Relaxed structures from a DFT study of these cases:
- an O vacancy near the interface of amorphous Al2O3 on amorphous InGaZn4O7
- an O vacancy with added N near the interface of amorphous Al2O3 on amorphous InGaZn4O7

They can include metastable forms and reference structures, such as a clean host or a free molecule. Learned potentials proposed many of the starting structures, and made any amorphous part.

A periodic cell (Al52Ga11In11NO154Zn44, charge +3, net moment 2 μB), relaxed in r2SCAN:
273
Lattice="11 0 0 0 11 0 0 0 25.5228" pbc="T T T"
O 2.189 0.301 0.038
Al 3.624 1.337 0.038
Zn 3.573 4.354 0.056
Zn 0.557 1.318 0.178
O 5.523 3.897 0.175
Zn 2.367 6.861 0.232
O 8.563 7.753 0.198
Al 10.694 4.581 0.359
Zn 10.54 7.895 0.437
Zn 5.096 8.633 0.387
Ga 6.659 0.503 0.49
O 7.004 9.731 0.608
In 7.559 5.833 0.655
O 3.206 8.786 0.772
Zn 8.613 2.346 1.382
O 3.007 5.581 1.459
O 6.014 7.199 1.468
O 3.935 1.901 1.693
O 10.417 1.586 1.827
O 6.866 1.382 2.101
O 7.737 4.005 2.074
O 0.821 7.619 2.139
In 7.734 8.464 2.148
In 5.679 3.206 2.243
O 10.844 4.487 2.165
Zn 4.462 6.51 2.399
Zn 1.351 5.743 2.553
O 8.711 6.639 2.622
Zn 2.34 8.872 2.565
Zn 10.652 10.917 2.751
Ga 3.03 0.966 3.008
O 9.504 9.389 3.021
O 1.644 10.681 3.009
Zn 0.334 2.795 3.164
O 4.865 4.881 3.397
Zn 10.441 7.681 3.534
In 8.939 4.835 3.63
O 3.764 7.901 3.626
Zn 6.294 0.538 3.746
O 6.934 9.564 3.737
O 4.365 10.941 3.772
O 2.149 2.411 3.858
O 5.366 2.435 4.322
Zn 5.189 8.974 4.429
O 1.943 5.473 4.461
O 10.193 3.388 4.74
In 3.417 3.866 4.697
Ga 8.665 10.04 4.664
O 10.291 0.2 4.805
Zn 5.753 5.769 4.869
O 0.929 8.427 4.888
Zn 1.099 10.385 4.995
O 9.901 6.363 5.106
Zn 2.59 7.311 5.08
O 7.654 0.508 5.349
O 7.545 4.97 5.265
Zn 4.272 0.593 5.611
O 6.368 7.374 5.655
In 0.353 4.889 5.755
Zn 9.411 1.663 5.861
In 6.466 3.146 5.95
Ga 8.152 6.876 5.976
O 8.91 8.717 5.954
O 2.416 0.266 6.163
O 4.772 4.537 6.197
O 4.926 9.768 6.214
O 1.822 3.603 6.644
In 10.802 8.063 6.63
Zn 1.403 1.7 6.811
Zn 6.583 10.76 6.811
O 3.286 7.652 6.854
O 5.402 1.485 7.007
O 8.12 2.624 7.128
Zn 5.347 8.118 7.251
Zn 2.909 9.598 7.289
O 0.539 6.216 7.445
O 10.641 1.532 7.533
O 0.922 9.381 7.734
O 8.625 6.843 7.82
Zn 4.636 5.16 8.01
Zn 2.281 6.856 8.272
O 6.677 9.589 8.342
Zn 4.168 1.201 8.48
Zn 9.672 2.916 8.546
Ga 1.916 3.833 8.502
Zn 0.028 10.884 8.545
Zn 6.948 2.269 8.628
O 5.518 6.791 8.674
Zn 10.131 5.768 8.883
O 3.842 10.305 8.948
O 2.582 2.174 8.961
O 5.854 3.958 8.997
O 3.027 5.129 9.146
Zn 7.162 5.664 9.09
In 8.266 8.515 9.127
O 0.299 4.004 9.346
O 8.676 4.497 9.369
O 9.47 10.145 9.58
O 5.626 1.417 9.874
Zn 5.671 10.332 9.907
O 8.514 2.047 10.041
O 2.511 7.636 9.995
O 1.008 0.071 10.231
O 10.44 7.13 10.243
O 7.448 7.166 10.514
Zn 5.451 7.469 10.522
In 2.594 9.665 10.527
Ga 5.339 3.118 10.608
Ga 8.488 0.349 10.7
In 2.113 1.741 10.978
Ga 8.432 3.668 11.123
Ga 1.067 7.238 11.073
Zn 3.373 5.244 11.183
O 7.166 10.211 11.187
Zn 0.33 4.434 11.285
Zn 10.658 9.885 11.313
O 3.789 3.283 11.617
O 6.676 3.879 11.617
O 4.655 9.082 11.55
Zn 8.977 6.956 11.729
O 9.574 4.972 11.853
O 4.942 6.163 11.938
O 3.098 0.248 11.969
O 1.129 8.821 11.99
O 0.658 2.704 12.103
O 1.642 5.737 12.063
O 9.617 0.297 12.158
O 9.402 8.64 12.632
O 5.65 0.776 12.717
Al 4.387 10.413 12.685
Zn 6.54 5.405 12.803
O 8.595 2.648 12.906
Ga 10.229 1.791 13.001
Zn 7.808 9.67 12.994
Zn 4.794 7.596 13.251
N 5.715 1.711 13.533
O 8.048 6.277 13.653
Zn 0.002 8.575 13.696
Zn 4.372 3.355 13.803
Zn 9.71 5.311 13.806
O 2.993 7.449 13.889
Al 1.966 6.01 14.039
Zn 1.334 2.933 14.14
O 2.695 4.331 14.139
O 6.376 8.354 14.094
Ga 7.379 2.697 14.248
O 0.397 1.213 14.261
O 0.236 6.67 14.252
O 4.23 9.86 14.345
O 6.247 4.162 14.424
O 10.54 3.799 14.521
O 7.251 10.632 14.614
O 1.259 9.586 14.807
Al 7.665 7.42 14.984
Al 2.847 8.841 14.973
Al 5.812 9.787 15.305
Al 0.424 10.995 15.495
O 4.163 2.805 15.737
O 7.904 1.921 15.802
O 9.165 7.855 15.816
O 9.76 10.455 15.909
Al 8.165 0.193 15.986
O 4.4 5.459 16.005
O 1.867 5.92 15.958
Al 3.001 4.245 16.114
Al 6.091 4.964 16.058
Al 0.248 6.726 16.088
Al 10.777 3.831 16.243
O 6.802 6.54 16.201
O 1.465 3.194 16.26
O 5.308 0.108 16.555
O 3.231 8.319 16.589
O 10.193 5.471 16.727
O 6.5 8.954 16.718
O 0.942 0.505 17.007
Al 4.75 1.728 16.998
O 7.503 4.24 16.953
Al 9.82 9.006 16.964
O 0.414 8.214 17.068
O 9.847 2.895 17.326
Al 3.514 6.362 17.388
Al 1.607 1.954 17.566
Al 7.959 2.556 17.556
O 7.752 0.092 17.728
Al 8.666 5.376 17.673
Al 6.434 7.498 17.817
O 3.105 4.59 17.904
Al 1.999 8.607 17.872
O 3.279 1.516 17.964
O 6.065 2.458 18.033
Al 6.115 10.276 18.007
O 5.047 6.503 18.377
O 7.785 6.606 18.578
O 2.438 7.101 18.609
O 9.491 9.448 18.651
O 2.293 10.016 18.839
O 1.075 2.906 18.943
O 5.925 8.82 19.06
O 8.722 1.934 19.153
Al 10.182 3.061 19.183
O 9.181 4.58 19.2
O 5.152 0.188 19.333
Al 8.951 0.162 19.263
Al 3.379 0.342 19.282
Al 2.5 4.134 19.494
Al 5.705 3.079 19.659
O 6.441 4.668 20.029
O 3.926 3.068 20.119
O 1.131 5.261 20.058
Al 5.185 5.912 20.053
O 0.741 8.399 20.095
Al 10.005 8.504 20.056
O 10.689 0.265 20.244
Al 8.143 5.631 20.213
Al 2.026 6.918 20.327
Al 1.202 10.131 20.411
O 9.32 7.003 20.48
O 3.566 5.558 20.623
Al 5.029 8.628 20.578
O 7.767 10.767 20.557
O 2.457 0.414 20.793
Al 6.137 0.345 20.909
O 10.541 3.017 20.994
O 3.298 8.318 20.964
O 5.945 2.084 21.109
O 5.859 7.137 21.167
Al 0.563 4.374 21.446
Al 10.767 1.406 21.693
O 9.552 9.188 21.652
O 5.292 9.97 21.661
Al 4.317 2.617 21.849
O 2.167 3.78 22.073
O 8.351 5.564 22.061
O 1.818 6.621 22.137
Al 9.028 7.31 22.204
Al 8.415 10.463 22.234
O 0.96 10.06 22.349
O 9.245 1.106 22.524
Al 3.287 5.327 22.51
Al 2.369 0.31 22.58
Al 2.958 8.07 22.735
O 3.993 1.134 22.762
O 4.723 4.081 22.816
O 6.833 0.331 22.965
O 1.086 1.595 22.966
O 10.777 4.831 22.985
O 7.624 7.958 23
Al 5.973 7.222 23.079
O 4.206 6.838 23.151
O 10.422 7.497 23.307
O 7.558 3.382 23.407
Al 8.955 4.586 23.361
Al 10.621 9.315 23.382
Al 5.068 10.555 23.39
Al 7.909 1.661 23.534
O 3.257 9.846 23.498
Al 0.797 6.357 23.658
Al 1.654 3.252 23.781
O 8.962 9.944 23.909
Al 6.046 4.223 23.999
O 2.304 5.109 24.121
O 5.76 8.871 24.111
O 6.527 5.891 24.223
O 1.92 7.872 24.209
Al 7.704 8.883 24.568
O 3.038 2.72 24.742
Al 2.121 9.558 25.021
O 5.055 0.407 25.09
O 0.413 3.162 25.124
O 0.299 9.551 25.1
O 9.076 4.728 25.153
O 8.029 1.473 25.264
O 0.369 6.144 25.451

A periodic cell (Al52Ga11In11NO154Zn44, charge +1), relaxed in r2SCAN:
273
Lattice="11 0 0 0 11 0 0 0 25.5228" pbc="T T T"
O 2.177 0.315 0.011
Al 3.619 1.347 0.049
Zn 3.559 4.373 0.069
Zn 0.549 1.325 0.21
O 5.512 3.895 0.189
O 8.552 7.755 0.188
Zn 2.284 6.924 0.323
Al 10.68 4.576 0.359
Zn 5.08 8.641 0.392
Ga 6.64 0.508 0.52
Zn 10.512 7.899 0.46
O 6.998 9.737 0.599
In 7.556 5.826 0.683
O 3.192 8.82 0.789
Zn 8.601 2.341 1.413
O 5.996 7.208 1.446
O 2.983 5.597 1.457
O 3.94 1.903 1.698
O 10.405 1.581 1.833
O 6.854 1.391 2.122
O 7.738 3.999 2.09
O 10.836 4.486 2.15
O 0.828 7.623 2.113
In 7.722 8.461 2.146
In 5.678 3.217 2.296
Zn 4.443 6.537 2.395
Zn 1.327 5.731 2.57
O 8.675 6.615 2.579
Zn 2.333 8.897 2.608
Zn 10.664 10.917 2.78
Ga 3.027 0.984 3.029
O 9.509 9.377 2.99
O 1.647 10.7 3.02
Zn 0.313 2.806 3.176
O 4.87 4.907 3.352
Zn 10.466 7.702 3.558
O 3.769 7.929 3.629
In 8.914 4.849 3.664
O 6.926 9.581 3.699
Zn 6.306 0.615 3.82
O 2.145 2.457 3.805
O 4.386 10.998 3.783
O 5.406 2.518 4.421
O 1.921 5.509 4.444
Zn 5.192 9.023 4.452
Ga 8.644 10.035 4.636
O 10.181 3.409 4.724
In 3.398 3.894 4.679
O 10.278 0.196 4.793
Zn 5.719 5.834 4.849
O 0.928 8.439 4.865
O 9.918 6.363 5.07
Zn 2.596 7.324 5.096
Zn 1.081 10.4 5.071
O 7.654 0.482 5.333
O 7.533 5.065 5.292
Zn 4.294 0.689 5.624
O 6.351 7.444 5.636
In 0.353 4.896 5.757
Zn 9.406 1.639 5.878
O 8.927 8.7 5.886
Ga 8.128 6.903 5.982
O 2.44 0.314 6.123
O 4.624 4.736 6.109
In 6.415 3.327 6.186
O 4.918 9.837 6.217
O 1.825 3.632 6.619
In 10.792 8.07 6.632
O 3.289 7.716 6.846
Zn 6.583 10.867 6.843
Zn 1.486 1.705 6.944
O 5.381 1.529 7.043
O 8.172 2.533 7.125
Zn 5.374 8.203 7.262
Zn 2.966 9.671 7.285
O 0.558 6.244 7.435
O 10.681 1.528 7.535
O 0.941 9.453 7.611
O 8.653 6.909 7.816
Zn 4.672 5.272 7.975
O 6.214 4.134 8.229
Zn 2.314 6.892 8.261
O 6.677 9.636 8.308
Zn 9.703 2.917 8.505
Ga 1.979 3.872 8.477
Zn 0.056 10.884 8.535
Zn 4.225 1.291 8.562
O 5.513 6.896 8.684
O 2.52 2.131 8.833
Zn 6.994 2.442 8.766
Zn 10.194 5.795 8.904
Zn 7.246 5.664 8.975
O 3.852 10.371 8.989
O 3.089 5.165 9.104
In 8.203 8.559 9.203
O 0.385 4.026 9.351
O 8.796 4.489 9.35
O 9.527 10.135 9.544
O 5.696 1.464 9.923
Zn 5.665 10.339 9.931
O 2.496 7.675 9.979
O 8.547 2.051 10.058
O 1.008 0.052 10.238
O 10.486 7.142 10.269
O 7.47 7.085 10.493
Zn 5.467 7.439 10.54
Ga 8.512 0.328 10.635
In 2.621 9.677 10.576
In 2.096 1.746 10.922
O 7.283 10.027 11.007
Ga 8.464 3.711 11.107
Zn 3.457 5.138 11.147
Ga 1.112 7.224 11.102
Ga 5.44 2.627 11.345
O 6.653 4.051 11.273
Zn 0.365 4.432 11.281
Zn 10.652 9.871 11.329
O 3.668 3.205 11.386
O 4.626 9.089 11.582
Zn 8.987 6.963 11.727
O 9.615 5.001 11.844
O 4.924 6.162 11.948
O 3.056 0.275 12.01
O 1.13 8.812 12.019
O 0.627 2.679 12.083
O 1.7 5.706 12.065
O 9.558 0.29 12.159
O 9.372 8.65 12.643
O 5.784 0.461 12.748
Al 4.374 10.462 12.731
Zn 6.511 5.335 12.766
O 8.591 2.736 12.895
Zn 7.752 9.736 12.947
Ga 10.184 1.803 12.973
N 5.719 1.865 13.101
Zn 4.763 7.623 13.216
O 8.021 6.256 13.628
Zn 10.976 8.546 13.696
Zn 9.659 5.265 13.797
O 2.982 7.405 13.909
Zn 4.363 3.035 13.989
Al 1.983 5.944 14.009
Ga 7.219 2.504 14.128
Zn 1.339 2.906 14.092
O 6.358 8.361 14.07
O 2.751 4.249 14.156
O 0.243 6.648 14.24
O 0.34 1.214 14.257
O 6.242 4.127 14.383
O 4.178 9.827 14.383
O 10.603 3.829 14.507
O 7.307 10.575 14.672
O 1.234 9.555 14.824
Al 7.644 7.419 14.937
Al 2.824 8.799 14.979
Al 5.799 9.795 15.273
Al 0.431 10.993 15.484
O 7.864 1.91 15.777
O 9.124 7.881 15.797
O 4.178 2.815 15.898
O 1.857 5.862 15.945
Al 8.187 0.198 16.009
Al 6.093 4.944 15.988
O 4.405 5.463 16.034
O 9.787 10.475 15.969
Al 3.002 4.245 16.132
Al 0.26 6.692 16.061
Al 10.796 3.831 16.225
O 6.825 6.517 16.186
O 1.473 3.178 16.273
O 5.303 0.112 16.564
O 3.192 8.268 16.603
O 10.178 5.468 16.715
O 6.381 8.914 16.713
O 1.012 0.492 16.979
O 7.47 4.233 16.96
Al 9.814 8.988 16.956
Al 4.767 1.702 17.092
O 0.392 8.166 17.075
O 9.843 2.9 17.298
Al 3.516 6.363 17.401
Al 7.956 2.568 17.517
Al 1.627 1.949 17.569
Al 8.643 5.372 17.645
O 7.741 0.022 17.736
Al 6.422 7.472 17.801
O 3.09 4.602 17.929
Al 1.969 8.578 17.876
O 3.278 1.502 18.034
Al 6.095 10.231 17.989
O 6.098 2.422 18.093
O 5.035 6.511 18.407
O 7.778 6.596 18.577
O 2.426 7.087 18.631
O 9.505 9.428 18.656
O 1.068 2.894 18.947
O 2.261 9.983 18.853
O 8.738 1.905 19.109
O 5.961 8.801 19.087
Al 8.936 0.135 19.246
Al 10.177 3.05 19.158
O 9.168 4.567 19.181
O 5.133 0.145 19.334
Al 3.361 0.29 19.298
Al 2.494 4.129 19.507
Al 5.716 3.081 19.685
O 3.936 3.083 20.138
O 6.44 4.67 20.05
O 1.123 5.253 20.076
Al 5.178 5.909 20.07
O 0.732 8.378 20.13
Al 10 8.488 20.062
Al 8.143 5.621 20.202
O 10.684 0.247 20.258
Al 2.024 6.908 20.345
Al 1.187 10.111 20.433
O 9.315 6.988 20.483
O 3.56 5.559 20.644
Al 5.04 8.618 20.588
O 7.767 10.772 20.564
O 2.453 0.382 20.81
Al 6.128 0.33 20.892
O 10.521 3.007 20.982
O 3.306 8.312 20.981
O 5.938 2.064 21.122
O 5.856 7.126 21.19
Al 0.548 4.355 21.449
Al 10.753 1.402 21.691
O 9.536 9.177 21.652
O 5.294 9.966 21.669
Al 4.311 2.611 21.86
O 2.159 3.768 22.07
O 8.344 5.554 22.059
O 1.819 6.622 22.151
Al 9.02 7.301 22.207
Al 8.411 10.463 22.238
O 0.949 10.049 22.369
O 9.237 1.107 22.534
Al 3.278 5.318 22.523
Al 2.358 0.303 22.596
O 3.982 1.13 22.771
O 4.717 4.072 22.828
Al 2.962 8.059 22.753
O 6.832 0.319 22.985
O 1.077 1.593 22.956
O 10.763 4.819 22.984
O 7.618 7.952 23.008
Al 5.969 7.209 23.095
O 4.204 6.822 23.168
O 10.421 7.487 23.301
O 7.545 3.371 23.413
Al 8.939 4.581 23.366
Al 10.615 9.302 23.394
Al 5.067 10.553 23.398
O 3.253 9.84 23.503
Al 7.902 1.651 23.555
Al 0.8 6.349 23.67
Al 1.647 3.251 23.786
O 8.96 9.939 23.91
Al 6.036 4.215 24.021
O 2.28 5.092 24.116
O 5.749 8.864 24.113
O 6.533 5.88 24.227
O 1.923 7.866 24.227
Al 7.693 8.887 24.572
O 3.033 2.729 24.75
Al 2.112 9.564 25.027
O 5.046 0.408 25.096
O 0.399 3.157 25.119
O 0.291 9.541 25.107
O 9.063 4.722 25.153
O 8.016 1.471 25.284
O 0.343 6.145 25.447

A periodic cell (Al52Ga11In11NO154Zn44, charge +2, net moment 1 μB), relaxed in r2SCAN:
273
Lattice="11 0 0 0 11 0 0 0 25.5228" pbc="T T T"
O 2.187 0.306 0.031
Al 3.625 1.34 0.048
Zn 3.572 4.36 0.065
Zn 0.553 1.315 0.188
O 5.523 3.892 0.179
O 8.559 7.751 0.186
Zn 2.32 6.891 0.275
Al 10.682 4.574 0.35
Zn 10.526 7.898 0.438
Zn 5.09 8.64 0.383
Ga 6.646 0.502 0.514
O 7.001 9.73 0.596
In 7.558 5.825 0.665
O 3.201 8.802 0.777
Zn 8.612 2.333 1.396
O 6.011 7.204 1.442
O 2.993 5.589 1.452
O 3.951 1.898 1.699
O 10.415 1.574 1.825
O 6.867 1.38 2.122
O 7.753 3.996 2.073
O 10.841 4.479 2.146
O 0.831 7.619 2.111
In 7.731 8.46 2.14
In 5.701 3.211 2.277
Zn 4.454 6.533 2.38
Zn 1.336 5.73 2.553
O 8.695 6.621 2.597
Zn 2.341 8.88 2.586
Zn 10.657 10.911 2.764
Ga 3.038 0.972 3.018
O 9.515 9.371 3.007
O 1.654 10.689 3.011
Zn 0.325 2.795 3.163
O 4.886 4.902 3.336
Zn 10.462 7.679 3.53
In 8.932 4.832 3.643
O 3.781 7.921 3.623
O 6.939 9.575 3.703
Zn 6.314 0.614 3.826
O 2.15 2.43 3.824
O 4.388 10.992 3.8
O 5.429 2.519 4.406
O 1.934 5.482 4.436
Zn 5.209 9.007 4.442
In 3.429 3.876 4.641
O 10.195 3.396 4.722
Ga 8.651 10.019 4.651
O 10.285 0.193 4.795
Zn 5.733 5.818 4.835
O 0.953 8.436 4.86
Zn 1.095 10.398 5.014
O 9.938 6.365 5.077
Zn 2.612 7.298 5.076
O 7.549 5.046 5.273
O 7.657 0.462 5.355
Zn 4.28 0.634 5.64
O 6.365 7.423 5.631
In 0.37 4.87 5.746
Zn 9.396 1.622 5.877
Ga 8.146 6.878 5.942
O 8.93 8.699 5.933
O 4.622 4.726 6.1
O 2.419 0.27 6.159
In 6.414 3.314 6.173
O 4.941 9.796 6.226
In 10.826 8.044 6.601
O 1.817 3.59 6.652
O 3.273 7.689 6.846
Zn 1.433 1.684 6.892
Zn 6.58 10.835 6.857
O 5.371 1.505 7.031
O 8.174 2.533 7.124
Zn 5.344 8.154 7.243
Zn 2.915 9.625 7.291
O 0.575 6.209 7.43
O 10.666 1.494 7.561
O 0.904 9.389 7.714
O 8.651 6.841 7.784
Zn 4.651 5.231 7.975
O 6.202 4.109 8.228
Zn 2.314 6.854 8.267
O 6.705 9.652 8.379
Zn 4.185 1.252 8.522
Zn 9.683 2.905 8.509
Ga 1.958 3.846 8.498
Zn 10.992 10.852 8.571
Zn 6.984 2.413 8.745
O 5.513 6.863 8.672
Zn 7.235 5.665 8.926
Zn 10.206 5.765 8.886
O 2.557 2.158 8.962
O 3.858 10.333 8.95
In 8.283 8.51 9.063
O 3.094 5.113 9.155
O 0.358 4.006 9.36
O 8.773 4.505 9.353
O 9.432 10.141 9.641
O 5.639 1.476 9.887
Zn 5.667 10.325 9.934
O 2.523 7.647 9.976
O 8.531 2.064 10.062
O 0.993 0.044 10.247
O 10.492 7.142 10.229
O 7.483 7.181 10.47
Zn 5.479 7.45 10.522
In 2.613 9.665 10.515
Ga 8.475 0.373 10.745
In 2.058 1.737 10.972
Ga 8.463 3.719 11.09
Ga 1.112 7.233 11.08
Zn 3.454 5.155 11.178
Ga 5.45 2.591 11.315
O 6.648 4.008 11.331
Zn 0.357 4.448 11.281
O 7.056 10.408 11.322
Zn 10.658 9.897 11.355
O 4.64 9.068 11.572
O 3.754 3.234 11.742
Zn 9.006 6.971 11.685
O 9.603 5.014 11.841
O 3.179 0.283 11.872
O 4.947 6.169 11.944
O 1.149 8.817 12.004
O 0.644 2.715 12.115
O 1.684 5.72 12.054
O 9.622 0.334 12.189
O 9.4 8.65 12.611
Zn 6.559 5.392 12.733
Al 4.355 10.401 12.727
O 8.586 2.75 12.886
Ga 10.199 1.848 13.031
Zn 7.789 9.656 12.995
N 5.899 1.797 13.07
Zn 4.763 7.609 13.239
O 5.401 0.65 13.451
O 8.038 6.266 13.638
Zn 10.993 8.547 13.687
Zn 4.358 3.39 13.848
Zn 9.673 5.267 13.798
O 2.969 7.389 13.903
Al 1.934 5.975 14.022
Zn 1.349 2.892 14.142
O 6.378 8.354 14.06
Ga 7.291 2.601 14.188
O 2.658 4.316 14.173
O 0.21 6.642 14.245
O 0.395 1.19 14.251
O 6.226 4.165 14.368
O 4.178 9.731 14.363
O 10.538 3.762 14.504
O 7.342 10.549 14.669
O 1.241 9.537 14.827
Al 7.651 7.42 14.957
Al 2.818 8.759 15.001
Al 5.804 9.812 15.269
Al 0.442 10.977 15.492
O 4.158 2.799 15.735
O 7.869 1.911 15.782
O 9.144 7.864 15.808
Al 8.196 0.195 16.007
Al 6.08 4.963 16.009
O 4.387 5.451 16.008
O 1.835 5.899 15.97
O 9.792 10.467 15.959
Al 2.977 4.246 16.12
Al 0.224 6.706 16.08
Al 10.76 3.813 16.228
O 6.805 6.53 16.186
O 1.449 3.184 16.269
O 5.297 0.116 16.536
O 3.192 8.253 16.623
O 10.156 5.452 16.7
O 6.403 8.931 16.706
O 7.472 4.233 16.933
O 0.992 0.491 16.991
Al 4.743 1.725 16.994
Al 9.811 8.995 16.966
O 0.387 8.176 17.09
O 9.829 2.875 17.31
Al 3.494 6.365 17.387
Al 7.937 2.56 17.534
Al 1.608 1.951 17.568
Al 8.629 5.375 17.647
O 7.735 0.056 17.73
Al 6.407 7.49 17.804
O 3.093 4.583 17.909
Al 1.963 8.573 17.903
O 3.279 1.521 17.976
O 6.057 2.447 18.035
Al 6.087 10.254 17.983
O 5.026 6.503 18.382
O 7.764 6.601 18.571
O 2.419 7.072 18.634
O 9.484 9.439 18.655
O 2.281 9.999 18.841
O 1.058 2.896 18.944
O 8.703 1.922 19.134
O 5.931 8.812 19.068
Al 10.162 3.051 19.17
O 9.158 4.571 19.174
Al 8.93 0.149 19.255
O 5.138 0.17 19.322
Al 3.368 0.327 19.274
Al 2.487 4.128 19.496
Al 5.693 3.074 19.654
O 6.428 4.662 20.025
O 3.917 3.068 20.122
O 1.118 5.248 20.07
Al 5.172 5.907 20.052
O 0.734 8.393 20.094
Al 9.998 8.496 20.054
O 10.679 0.26 20.242
Al 8.133 5.626 20.199
Al 2.021 6.902 20.344
Al 1.192 10.127 20.413
O 9.311 6.995 20.472
O 3.557 5.551 20.634
Al 5.027 8.621 20.579
O 7.759 10.764 20.56
O 2.451 0.406 20.789
Al 6.124 0.335 20.891
O 10.518 3.009 20.986
O 3.295 8.31 20.972
O 5.933 2.072 21.1
O 5.851 7.127 21.17
Al 0.549 4.354 21.45
O 9.542 9.182 21.647
Al 10.755 1.401 21.691
O 5.285 9.969 21.658
Al 4.311 2.611 21.848
O 8.342 5.555 22.049
O 2.159 3.768 22.072
O 1.814 6.618 22.145
Al 9.021 7.301 22.198
Al 8.406 10.459 22.233
O 0.952 10.054 22.345
O 9.237 1.101 22.528
Al 3.28 5.316 22.518
Al 2.363 0.305 22.578
Al 2.958 8.062 22.744
O 3.985 1.131 22.761
O 4.717 4.072 22.819
O 6.827 0.323 22.971
O 1.079 1.589 22.958
O 10.762 4.824 22.98
O 7.619 7.952 22.996
Al 5.969 7.211 23.081
O 4.202 6.826 23.157
O 10.42 7.491 23.296
O 7.548 3.37 23.404
Al 8.94 4.58 23.356
Al 10.616 9.308 23.378
Al 5.066 10.554 23.39
Al 7.902 1.65 23.545
O 3.251 9.843 23.497
Al 0.794 6.349 23.661
Al 1.652 3.247 23.785
O 8.958 9.938 23.904
Al 6.039 4.214 24.007
O 2.29 5.095 24.118
O 5.752 8.865 24.103
O 6.531 5.881 24.216
O 1.918 7.868 24.216
Al 7.696 8.881 24.565
O 3.036 2.721 24.751
Al 2.118 9.561 25.022
O 5.051 0.404 25.093
O 0.402 3.153 25.116
O 9.066 4.723 25.143
O 0.294 9.55 25.093
O 8.017 1.468 25.275
O 0.35 6.141 25.442
